Relaxed structures from a DFT study of an N dangling bond (backed by three Ga) near the interface of SiO2 on the polar faces of GaN

They can include metastable forms and reference structures, such as a clean host or a free molecule. Learned potentials proposed many of the starting structures, and made any amorphous part.

A periodic cell (Ga79H5N75O73Si33, charge -1), relaxed in r2SCAN:
265
Lattice="11.4786 0 0 -0.4415 11.4701 0 0.483 -0.349 25.1699" pbc="T T T"
N 2.309 8.859 0.445
N 8.461 7.21 0.521
N 4.598 11.134 0.605
N 9.395 4.193 0.705
N 3.226 5.748 0.741
N 0.128 6.494 0.737
N 5.412 8.022 0.7
N 6.251 4.888 0.772
N 10.709 9.577 0.837
N 7.714 10.379 0.833
N 1.889 0.472 0.86
N 10.31 1.209 0.919
N 1.016 3.481 0.863
N 7.195 1.967 1.009
N 4.117 2.74 0.983
Ga 4.087 9.374 1.217
Ga 8.017 5.428 1.27
Ga 1.889 7.077 1.279
Ga 10.252 7.746 1.257
Ga 7.199 8.577 1.323
Ga 1.031 10.101 1.323
Ga 6.777 0.208 1.353
Ga 3.73 0.901 1.35
Ga 8.923 2.433 1.433
Ga 2.772 4.004 1.449
Ga 11.121 4.746 1.372
Ga 5.011 6.207 1.381
Ga 0.556 1.716 1.508
Ga 5.913 3.167 1.549
Ga 9.442 10.911 1.492
N 4.089 9.329 3.226
N 3.68 0.902 3.341
N 11.151 4.739 3.333
N 8.063 5.504 3.27
N 4.987 6.273 3.328
N 1.9 7.059 3.265
N 10.253 7.786 3.253
N 7.194 8.545 3.283
N 1.022 10.079 3.289
N 6.749 0.108 3.366
N 0.59 1.686 3.432
N 8.984 2.456 3.43
N 2.761 3.99 3.385
N 9.418 10.855 3.424
N 5.846 3.222 3.49
Ga 0.122 6.534 3.906
Ga 8.506 7.268 3.935
Ga 5.416 8.066 3.919
Ga 2.352 8.828 3.933
Ga 10.74 9.552 3.945
Ga 1.918 0.387 3.965
Ga 10.292 1.182 4.031
Ga 7.195 1.911 3.954
Ga 4.081 2.692 4.013
Ga 0.997 3.484 4.002
Ga 9.379 4.249 3.973
Ga 6.315 5.011 3.989
Ga 3.22 5.781 3.952
Ga 7.632 10.327 3.97
Ga 4.551 11.091 3.959
N 1.896 0.385 5.928
N 7.176 1.92 5.935
N 0.996 3.468 5.941
N 9.374 4.257 5.934
N 6.307 5.016 5.946
N 3.23 5.77 5.905
N 0.129 6.529 5.888
N 8.507 7.284 5.908
N 5.427 8.059 5.903
N 2.352 8.834 5.902
N 10.75 9.561 5.907
N 7.64 10.325 5.938
N 4.543 11.095 5.937
N 10.292 1.164 5.988
N 4.07 2.697 5.973
Ga 8.935 2.455 6.525
Ga 5.864 3.217 6.539
Ga 11.148 4.738 6.535
Ga 1.908 7.044 6.506
Ga 10.271 7.796 6.536
Ga 9.416 10.822 6.547
Ga 6.759 0.14 6.554
Ga 3.652 0.896 6.558
Ga 0.596 1.676 6.568
Ga 2.75 4 6.559
Ga 8.056 5.517 6.596
Ga 4.985 6.28 6.573
Ga 7.189 8.553 6.569
Ga 4.115 9.318 6.573
Ga 1.017 10.085 6.573
N 1.93 7.047 8.44
N 6.767 0.138 8.527
N 3.643 0.901 8.518
N 0.609 1.669 8.533
N 8.922 2.454 8.467
N 5.846 3.228 8.503
N 2.719 4.014 8.506
N 11.144 4.717 8.486
N 4.989 6.275 8.544
N 10.264 7.798 8.498
N 7.199 8.556 8.544
N 9.436 10.81 8.505
N 8.035 5.511 8.568
N 4.128 9.314 8.557
N 1.017 10.092 8.559
Ga 10.268 1.175 9.013
Ga 0.161 6.522 9.002
Ga 7.166 1.948 9.125
Ga 4.053 2.729 9.059
Ga 9.373 4.218 9.128
Ga 2.336 8.796 9.144
Ga 4.549 11.132 9.122
Ga 1.909 0.396 9.227
Ga 0.979 3.461 9.185
Ga 6.265 4.983 9.233
Ga 3.215 5.774 9.18
Ga 8.513 7.285 9.2
Ga 5.462 8.027 9.207
Ga 10.748 9.544 9.206
Ga 7.673 10.342 9.166
N 10.234 1.185 10.898
N 3.987 2.76 10.948
N 0.225 6.523 10.872
N 7.125 1.955 11.082
N 9.357 4.204 11.073
N 3.226 5.767 11.107
N 2.373 8.799 11.098
N 7.739 10.366 11.121
N 4.535 11.151 11.112
N 0.903 3.432 11.216
N 8.51 7.27 11.185
N 5.486 8.05 11.236
N 1.928 0.405 11.294
N 6.215 4.955 11.255
N 10.791 9.487 11.252
Ga 4.129 9.341 11.479
Ga 11.105 4.842 11.603
Ga 6.799 0.159 11.7
Ga 3.747 1.047 11.735
Ga 0.436 1.577 11.697
Ga 8.921 2.414 11.667
Ga 5.72 3.119 11.72
Ga 10.35 7.598 11.668
Ga 9.537 10.906 11.679
Ga 2.721 4 11.794
Ga 8.016 5.447 11.766
Ga 1.894 6.999 11.79
Ga 7.271 8.618 11.889
Ga 1.093 10.033 11.918
Ga 4.915 6.267 11.959
O 10.634 6.034 13.063
O 10.948 0.313 13.195
O 4.877 2.039 13.207
H 2.737 3.939 13.319
H 1.68 6.931 13.299
O 6.643 -0.159 13.444
O 8.933 1.988 13.434
O 8.177 5.303 13.559
O 7.401 8.938 13.687
O 1.452 9.76 13.669
O 4.801 6.37 13.789
Si 9.599 5.575 14.241
Si 9.816 0.922 14.256
Si 7.066 10.357 14.405
Si 4.953 2.42 14.807
O 8.487 11.122 14.763
O 6.052 3.634 14.868
O 3.168 8.081 14.909
Si 2.377 9.493 14.944
O 10.125 4.245 14.97
O 3.532 10.648 14.955
Si 3.93 6.67 15.116
O 3.504 2.91 15.335
O 2.811 5.486 15.316
O 9.617 6.826 15.272
O 10.576 1.675 15.47
O 5.426 1.197 15.743
O 0.972 3.501 15.673
O 6.088 10.233 15.708
Si 10.885 3.201 15.934
Si 2.484 4.022 15.924
O 7.361 5.837 16.025
Si 4.727 11.077 15.974
Si 6.771 4.309 16.158
O 1.526 9.556 16.303
Si 8.511 6.941 16.433
O 4.78 6.778 16.535
O 8.172 8.517 16.649
O 7.899 3.29 16.696
O 10.485 9.866 16.847
O 5.616 4.434 17.295
O 10.345 3.346 17.473
O 2.61 4.113 17.509
Si 0.477 9.578 17.505
Si 9.005 9.647 17.482
O 4.217 10.795 17.48
O 8.091 10.97 17.669
Si 5.261 5.926 17.852
O 9.108 6.464 17.858
Si 8.812 3.197 18.043
O 0.497 8.147 18.286
O 0.896 10.774 18.53
O 6.594 6.425 18.678
O 8.561 1.812 18.816
Si 2.733 4.86 18.918
O 4.053 5.811 18.913
Si 4.857 -0.184 19.014
Si 7.991 0.311 18.984
O 9.355 9.189 19.002
O 6.4 0.276 19.128
O 8.345 4.358 19.082
Si 8.128 5.968 19.057
O 1.446 5.797 19.2
O 3.963 1.15 19.256
Si 0.973 7.297 19.589
O 2.887 3.647 19.95
O 4.011 10.04 19.991
Si 1.177 -0.151 20.059
O 2.249 8.056 20.219
O 1.613 1.396 20.252
Si 3.098 2.084 20.276
O 8.127 11.07 20.325
O 8.589 6.62 20.447
Si 9.41 10.095 20.357
O 10.676 11.088 20.472
O 11.215 7.134 20.642
Si 2.861 9.373 20.942
O 1.674 10.469 21.055
Si 9.756 7.356 21.304
O 9.461 8.943 21.471
O 3.917 2.158 21.654
O 5.288 -0.005 22.335
O 3.241 8.905 22.45
Si 4.804 1.451 22.793
O 9.648 6.741 22.814
O 5.713 8.967 23.434
O 6.037 2.207 23.5
O 11.061 4.627 23.547
O 1.136 7.644 23.514
O 9.848 2.259 23.553
O 4.954 4.456 23.566
O 2.349 5.032 23.577
O 7.812 -0.28 23.709
O 1.115 1.174 23.736
O 8.366 4.41 23.652
O 6.977 6.575 23.657
O 4.281 6.903 23.808
O 8.349 8.629 23.837
Si 2.309 8.695 23.786
Ga 5.623 10.725 23.787
O 9.933 10.651 23.833
O 1.674 10.199 23.872
O 3.685 1.056 23.962
Ga 6.632 3.902 24.016
Ga 0.787 5.896 23.951
Si 8.529 7.043 23.95
Ga 10.843 0.903 24.121
Si 9.805 3.772 24.052
Si 3.8 5.371 24.116
Si 5.739 7.561 24.099
Si 8.455 10.172 24.232
Si 2.311 0.28 24.271
H 1.509 3.076 25.01
H 11.132 9.352 24.991
H 4.683 2.413 25.137

A periodic cell (Ga79H5N75O73Si33, net moment 1 μB), relaxed in r2SCAN:
265
Lattice="11.4786 0 0 -0.4415 11.4701 0 0.483 -0.349 25.1699" pbc="T T T"
N 2.297 8.855 0.436
N 8.454 7.209 0.509
N 4.58 11.119 0.603
N 9.378 4.193 0.694
N 6.244 4.888 0.744
N 3.219 5.742 0.715
N 0.114 6.489 0.714
N 5.407 8.02 0.687
N 1.882 0.465 0.847
N 1.001 3.475 0.846
N 10.704 9.57 0.827
N 10.313 1.192 0.903
N 7.724 10.35 0.854
N 4.095 2.73 0.962
N 7.191 1.93 1.099
Ga 4.065 9.352 1.218
Ga 8.009 5.438 1.266
Ga 1.876 7.07 1.264
Ga 10.248 7.742 1.253
Ga 7.195 8.548 1.331
Ga 1.023 10.094 1.319
Ga 6.748 0.098 1.361
Ga 3.711 0.889 1.351
Ga 8.998 2.448 1.432
Ga 2.752 4.006 1.433
Ga 11.118 4.75 1.36
Ga 4.993 6.213 1.37
Ga 0.562 1.709 1.5
Ga 5.847 3.214 1.536
Ga 9.452 10.896 1.5
N 1.891 7.052 3.248
N 10.244 7.78 3.244
N 4.083 9.322 3.22
N 6.743 0.118 3.344
N 3.67 0.896 3.332
N 11.139 4.73 3.318
N 8.052 5.501 3.257
N 4.979 6.263 3.312
N 7.183 8.539 3.283
N 1.015 10.075 3.282
N 0.578 1.683 3.42
N 8.954 2.445 3.396
N 2.756 3.984 3.367
N 9.413 10.85 3.422
N 5.85 3.205 3.454
Ga 3.209 5.776 3.948
Ga 0.114 6.528 3.905
Ga 8.501 7.265 3.939
Ga 5.406 8.056 3.924
Ga 2.341 8.82 3.931
Ga 10.737 9.543 3.949
Ga 1.905 0.38 3.967
Ga 10.286 1.173 4.03
Ga 7.182 1.904 3.999
Ga 4.067 2.684 4.008
Ga 0.991 3.48 3.998
Ga 9.369 4.25 3.967
Ga 6.309 5.009 3.986
Ga 7.63 10.318 3.972
Ga 4.535 11.084 3.96
N 1.889 0.381 5.922
N 7.168 1.916 5.941
N 0.991 3.463 5.93
N 9.365 4.247 5.917
N 6.299 5.005 5.933
N 3.223 5.764 5.895
N 0.121 6.523 5.878
N 8.5 7.277 5.903
N 5.419 8.051 5.897
N 2.345 8.829 5.894
N 10.742 9.557 5.903
N 7.63 10.323 5.928
N 4.539 11.091 5.925
N 10.281 1.164 5.975
N 4.068 2.694 5.957
Ga 8.932 2.452 6.539
Ga 11.142 4.733 6.534
Ga 1.901 7.039 6.506
Ga 10.265 7.791 6.54
Ga 9.409 10.818 6.549
Ga 6.75 0.13 6.569
Ga 3.645 0.892 6.56
Ga 0.59 1.673 6.57
Ga 5.853 3.216 6.555
Ga 2.743 3.996 6.56
Ga 8.048 5.51 6.596
Ga 4.977 6.274 6.575
Ga 7.182 8.547 6.572
Ga 4.107 9.312 6.575
Ga 1.01 10.081 6.578
N 1.925 7.042 8.434
N 6.76 0.134 8.527
N 3.639 0.897 8.512
N 0.603 1.665 8.527
N 8.916 2.45 8.467
N 5.84 3.224 8.504
N 2.714 4.008 8.501
N 11.137 4.712 8.478
N 4.984 6.27 8.54
N 10.258 7.794 8.494
N 7.193 8.553 8.539
N 4.123 9.312 8.55
N 9.43 10.807 8.499
N 8.029 5.505 8.56
N 1.012 10.088 8.556
Ga 10.264 1.17 9.019
Ga 0.156 6.518 9.003
Ga 7.16 1.944 9.135
Ga 4.046 2.725 9.067
Ga 9.368 4.216 9.133
Ga 2.331 8.791 9.147
Ga 4.542 11.127 9.131
Ga 1.903 0.393 9.233
Ga 0.972 3.456 9.191
Ga 6.26 4.98 9.242
Ga 3.21 5.769 9.183
Ga 8.508 7.281 9.203
Ga 5.456 8.024 9.211
Ga 10.743 9.539 9.211
Ga 7.67 10.337 9.172
N 10.229 1.181 10.897
N 0.223 6.519 10.868
N 3.983 2.757 10.952
N 7.122 1.953 11.084
N 9.353 4.202 11.072
N 3.223 5.763 11.106
N 2.37 8.796 11.096
N 7.737 10.363 11.12
N 4.532 11.148 11.115
N 0.897 3.427 11.215
N 8.506 7.267 11.181
N 5.482 8.048 11.233
N 1.925 0.404 11.29
N 6.213 4.952 11.255
N 10.788 9.484 11.253
Ga 4.125 9.337 11.489
Ga 11.103 4.84 11.607
Ga 6.797 0.157 11.706
Ga 3.745 1.045 11.745
Ga 0.43 1.57 11.71
Ga 8.918 2.413 11.671
Ga 5.716 3.116 11.73
Ga 10.347 7.592 11.674
Ga 9.535 10.904 11.684
Ga 2.715 3.996 11.799
Ga 8.014 5.446 11.772
Ga 1.891 6.996 11.792
Ga 7.269 8.615 11.893
Ga 1.093 10.031 11.923
Ga 4.912 6.264 11.962
O 10.63 6.04 13.058
O 10.962 0.328 13.19
O 4.881 2.043 13.211
H 2.728 3.936 13.323
H 1.676 6.932 13.3
O 6.649 -0.16 13.449
O 8.938 1.991 13.436
O 8.179 5.306 13.563
O 7.406 8.938 13.687
O 1.471 9.774 13.669
O 4.807 6.368 13.788
Si 9.602 5.579 14.245
Si 9.826 0.929 14.258
Si 7.077 10.358 14.409
Si 4.963 2.427 14.814
O 8.503 11.12 14.753
O 6.063 3.64 14.87
O 3.177 8.084 14.9
Si 2.394 9.499 14.946
O 10.137 4.248 14.964
O 3.551 10.651 14.961
Si 3.94 6.674 15.118
O 3.514 2.917 15.338
O 2.822 5.492 15.324
O 9.628 6.831 15.273
O 10.585 1.681 15.471
O 5.439 1.204 15.747
O 0.983 3.508 15.678
O 6.106 10.241 15.717
Si 10.896 3.208 15.936
Si 2.495 4.027 15.932
O 7.377 5.843 16.032
Si 4.743 11.084 15.981
Si 6.783 4.316 16.161
O 1.546 9.562 16.309
Si 8.526 6.949 16.437
O 4.795 6.79 16.532
O 7.908 3.294 16.702
O 8.193 8.527 16.654
O 10.508 9.876 16.855
O 5.626 4.445 17.297
O 10.355 3.356 17.474
O 2.622 4.114 17.518
Si 0.5 9.592 17.512
Si 9.027 9.655 17.486
O 4.234 10.807 17.49
O 8.116 10.979 17.678
Si 5.276 5.938 17.85
O 9.125 6.475 17.865
Si 8.824 3.206 18.047
O 0.524 8.166 18.304
O 0.919 10.793 18.535
O 6.608 6.435 18.681
O 8.579 1.823 18.827
Si 2.752 4.87 18.921
O 4.067 5.826 18.911
Si 4.88 -0.175 19.021
Si 8.014 0.32 18.99
O 9.378 9.198 19.009
O 6.423 0.279 19.141
O 8.359 4.367 19.088
Si 8.141 5.977 19.059
O 1.463 5.805 19.209
O 3.992 1.161 19.28
Si 0.993 7.304 19.598
O 2.916 3.663 19.963
O 4.032 10.049 20.005
Si 1.199 -0.133 20.062
O 2.267 8.056 20.246
O 1.641 1.411 20.274
Si 3.125 2.102 20.287
O 8.151 11.081 20.337
Si 9.435 10.106 20.359
O 8.602 6.628 20.454
O 10.699 11.102 20.484
O 11.234 7.138 20.653
Si 2.876 9.385 20.943
O 1.692 10.482 21.061
Si 9.772 7.368 21.299
O 9.481 8.954 21.477
O 3.949 2.185 21.673
O 5.361 0.036 22.32
O 3.251 8.942 22.469
Si 4.826 1.465 22.803
O 9.661 6.757 22.821
O 5.734 8.969 23.412
O 4.936 4.48 23.504
O 11.06 4.595 23.534
O 1.133 7.639 23.497
O 6.026 2.226 23.589
O 9.792 2.232 23.604
O 8.361 4.412 23.628
O 2.334 5.034 23.559
O 1.119 1.185 23.727
O 6.974 6.57 23.65
O 4.274 6.915 23.799
O 8.32 8.643 23.828
Si 2.293 8.698 23.776
Ga 5.603 10.713 23.78
O 9.91 10.651 23.823
O 7.785 -0.228 23.86
O 3.698 1.007 23.945
Ga 0.768 5.894 23.921
Si 8.527 7.056 23.937
O 1.626 10.189 23.875
Si 9.791 3.768 24.036
Ga 6.611 3.972 23.967
Ga 10.852 0.892 24.096
Si 3.784 5.382 24.085
Si 5.736 7.564 24.083
Si 2.305 0.268 24.255
Si 8.445 10.173 24.255
H 1.494 3.071 24.992
H 11.132 9.345 24.98
H 4.671 2.402 25.116

A periodic cell (Ga79H5N75O73Si33, charge +1), relaxed in r2SCAN:
265
Lattice="11.4786 0 0 -0.4415 11.4701 0 0.483 -0.349 25.1699" pbc="T T T"
N 2.304 8.856 0.436
N 8.459 7.209 0.511
N 4.587 11.12 0.61
N 9.383 4.193 0.703
N 3.226 5.741 0.716
N 0.12 6.489 0.713
N 5.41 8.019 0.69
N 1.009 3.476 0.848
N 6.249 4.889 0.754
N 10.71 9.568 0.828
N 1.887 0.465 0.85
N 10.317 1.194 0.909
N 7.726 10.355 0.858
N 4.106 2.729 0.971
N 7.195 1.931 1.114
Ga 4.07 9.352 1.218
Ga 3.715 0.889 1.35
Ga 8.015 5.442 1.266
Ga 1.881 7.071 1.261
Ga 10.254 7.74 1.25
Ga 7.198 8.549 1.327
Ga 1.03 10.092 1.317
Ga 6.758 0.115 1.354
Ga 8.986 2.442 1.415
Ga 2.76 4.007 1.434
Ga 11.126 4.75 1.359
Ga 4.996 6.215 1.374
Ga 0.568 1.711 1.498
Ga 5.867 3.201 1.536
Ga 9.459 10.893 1.495
N 1.895 7.052 3.249
N 10.247 7.78 3.244
N 4.085 9.324 3.221
N 3.671 0.898 3.334
N 11.143 4.731 3.32
N 8.054 5.503 3.261
N 4.98 6.267 3.316
N 7.186 8.54 3.282
N 1.018 10.075 3.282
N 6.745 0.12 3.357
N 0.58 1.684 3.421
N 8.954 2.444 3.404
N 2.757 3.986 3.37
N 9.417 10.849 3.421
N 5.854 3.209 3.47
Ga 3.21 5.778 3.949
Ga 0.118 6.531 3.903
Ga 8.505 7.269 3.938
Ga 5.407 8.059 3.925
Ga 2.344 8.82 3.931
Ga 10.743 9.54 3.947
Ga 1.906 0.379 3.966
Ga 10.294 1.166 4.026
Ga 7.183 1.904 4.001
Ga 4.064 2.685 4.007
Ga 0.993 3.482 3.997
Ga 9.374 4.258 3.961
Ga 6.31 5.018 3.987
Ga 7.637 10.313 3.969
Ga 4.531 11.083 3.959
N 1.888 0.384 5.921
N 7.169 1.919 5.945
N 0.992 3.466 5.932
N 9.366 4.246 5.916
N 6.298 5.007 5.936
N 3.222 5.767 5.899
N 0.121 6.526 5.879
N 8.5 7.279 5.903
N 5.419 8.053 5.898
N 2.344 8.832 5.896
N 10.742 9.56 5.902
N 7.629 10.326 5.926
N 4.539 11.094 5.926
N 10.28 1.166 5.972
N 4.07 2.697 5.96
Ga 8.933 2.454 6.542
Ga 11.146 4.736 6.532
Ga 1.901 7.043 6.506
Ga 10.265 7.793 6.539
Ga 9.409 10.819 6.548
Ga 6.749 0.13 6.571
Ga 3.645 0.893 6.56
Ga 0.592 1.676 6.57
Ga 5.853 3.218 6.559
Ga 2.745 4 6.56
Ga 8.049 5.513 6.596
Ga 4.975 6.278 6.576
Ga 7.18 8.547 6.573
Ga 4.106 9.313 6.575
Ga 1.01 10.084 6.579
N 1.923 7.045 8.438
N 6.759 0.136 8.527
N 3.638 0.9 8.512
N 0.6 1.667 8.526
N 8.915 2.452 8.468
N 5.838 3.225 8.506
N 2.712 4.008 8.506
N 11.134 4.714 8.479
N 4.981 6.27 8.543
N 10.257 7.797 8.494
N 7.191 8.555 8.537
N 4.122 9.314 8.549
N 9.428 10.809 8.496
N 8.027 5.507 8.558
N 1.01 10.091 8.557
Ga 10.262 1.17 9.023
Ga 0.152 6.521 9.001
Ga 7.158 1.944 9.139
Ga 4.046 2.724 9.068
Ga 9.366 4.218 9.136
Ga 2.331 8.798 9.146
Ga 4.54 11.128 9.134
Ga 1.901 0.396 9.239
Ga 0.968 3.455 9.193
Ga 6.258 4.981 9.245
Ga 3.208 5.772 9.177
Ga 8.506 7.283 9.204
Ga 5.454 8.028 9.213
Ga 10.742 9.542 9.215
Ga 7.668 10.338 9.174
N 10.225 1.182 10.897
N 0.218 6.521 10.868
N 3.98 2.758 10.953
N 7.119 1.954 11.085
N 9.352 4.204 11.072
N 3.219 5.763 11.112
N 2.368 8.8 11.097
N 7.734 10.364 11.12
N 4.529 11.15 11.115
N 0.893 3.428 11.221
N 8.503 7.268 11.178
N 5.479 8.05 11.232
N 1.923 0.407 11.291
N 6.211 4.952 11.254
N 10.784 9.486 11.254
Ga 4.124 9.341 11.498
Ga 11.098 4.842 11.615
Ga 6.795 0.158 11.711
Ga 0.422 1.565 11.726
Ga 8.915 2.414 11.675
Ga 5.717 3.116 11.737
Ga 10.34 7.595 11.681
Ga 9.529 10.906 11.688
Ga 3.744 1.045 11.756
Ga 2.713 3.993 11.788
Ga 8.011 5.448 11.774
Ga 1.887 7.005 11.773
Ga 7.265 8.616 11.896
Ga 1.087 10.036 11.927
Ga 4.917 6.266 11.965
O 10.63 6.049 13.057
O 10.966 0.339 13.187
O 4.88 2.039 13.206
H 2.728 3.933 13.318
H 1.665 6.932 13.289
O 6.643 -0.171 13.449
O 8.93 1.986 13.434
O 8.181 5.305 13.56
O 7.403 8.93 13.687
O 1.46 9.77 13.669
O 4.811 6.365 13.785
Si 9.601 5.579 14.248
Si 9.822 0.929 14.261
Si 7.075 10.351 14.411
O 8.506 11.111 14.739
Si 4.961 2.423 14.814
O 6.06 3.636 14.865
O 3.159 8.069 14.872
Si 2.388 9.493 14.945
O 10.142 4.244 14.95
O 3.554 10.635 14.954
Si 3.933 6.667 15.111
O 3.506 2.912 15.322
O 2.813 5.48 15.291
O 9.627 6.829 15.274
O 10.578 1.68 15.474
O 5.432 1.196 15.741
O 0.98 3.499 15.675
O 6.106 10.238 15.719
Si 10.891 3.207 15.937
Si 2.49 4.022 15.924
O 7.372 5.844 16.024
Si 4.739 11.076 15.98
Si 6.779 4.316 16.158
O 1.549 9.553 16.31
Si 8.521 6.948 16.438
O 4.776 6.785 16.527
O 8.192 8.527 16.649
O 7.904 3.296 16.697
O 10.509 9.87 16.852
O 5.619 4.446 17.289
O 10.349 3.363 17.471
O 2.627 4.128 17.506
Si 0.499 9.586 17.512
Si 9.029 9.652 17.485
O 4.226 10.802 17.487
O 8.12 10.978 17.673
Si 5.27 5.937 17.849
O 9.119 6.473 17.864
Si 8.818 3.207 18.045
O 0.524 8.161 18.303
O 0.918 10.788 18.536
O 6.603 6.437 18.674
O 8.576 1.822 18.822
Si 2.75 4.871 18.918
O 4.065 5.827 18.913
Si 4.88 -0.18 19.018
Si 8.014 0.318 18.984
O 9.379 9.194 19.007
O 6.423 0.273 19.132
O 8.349 4.366 19.087
Si 8.135 5.975 19.057
O 1.46 5.801 19.21
O 3.993 1.157 19.28
Si 0.992 7.3 19.598
O 2.914 3.657 19.951
O 4.033 10.048 20.006
Si 1.196 -0.139 20.062
O 2.266 8.051 20.25
O 1.639 1.405 20.275
Si 3.121 2.098 20.28
O 8.15 11.081 20.333
Si 9.431 10.104 20.357
O 8.597 6.625 20.455
O 10.698 11.096 20.489
O 11.232 7.138 20.654
Si 2.874 9.382 20.939
O 1.691 10.478 21.064
Si 9.768 7.367 21.293
O 9.472 8.952 21.479
O 3.941 2.186 21.673
O 5.378 0.048 22.324
O 3.255 8.946 22.47
Si 4.819 1.469 22.8
O 9.664 6.755 22.82
O 5.735 8.971 23.419
O 4.947 4.486 23.499
O 11.068 4.589 23.542
O 1.136 7.638 23.5
O 6.011 2.246 23.596
O 9.786 2.228 23.617
O 8.369 4.42 23.639
O 2.338 5.028 23.564
O 1.123 1.19 23.737
O 6.977 6.566 23.655
O 4.279 6.912 23.798
O 8.32 8.64 23.837
Si 2.295 8.699 23.771
O 9.919 10.647 23.834
Ga 5.609 10.714 23.781
O 7.793 -0.227 23.858
O 3.703 1.003 23.949
Ga 0.773 5.893 23.916
Si 8.532 7.053 23.936
O 1.625 10.188 23.88
Si 9.797 3.767 24.042
Ga 6.62 3.988 23.974
Ga 10.857 0.891 24.09
Si 3.787 5.381 24.086
Si 5.739 7.563 24.084
Si 2.307 0.266 24.256
Si 8.452 10.17 24.255
H 1.502 3.073 24.994
H 11.14 9.342 24.981
H 4.691 2.402 25.125
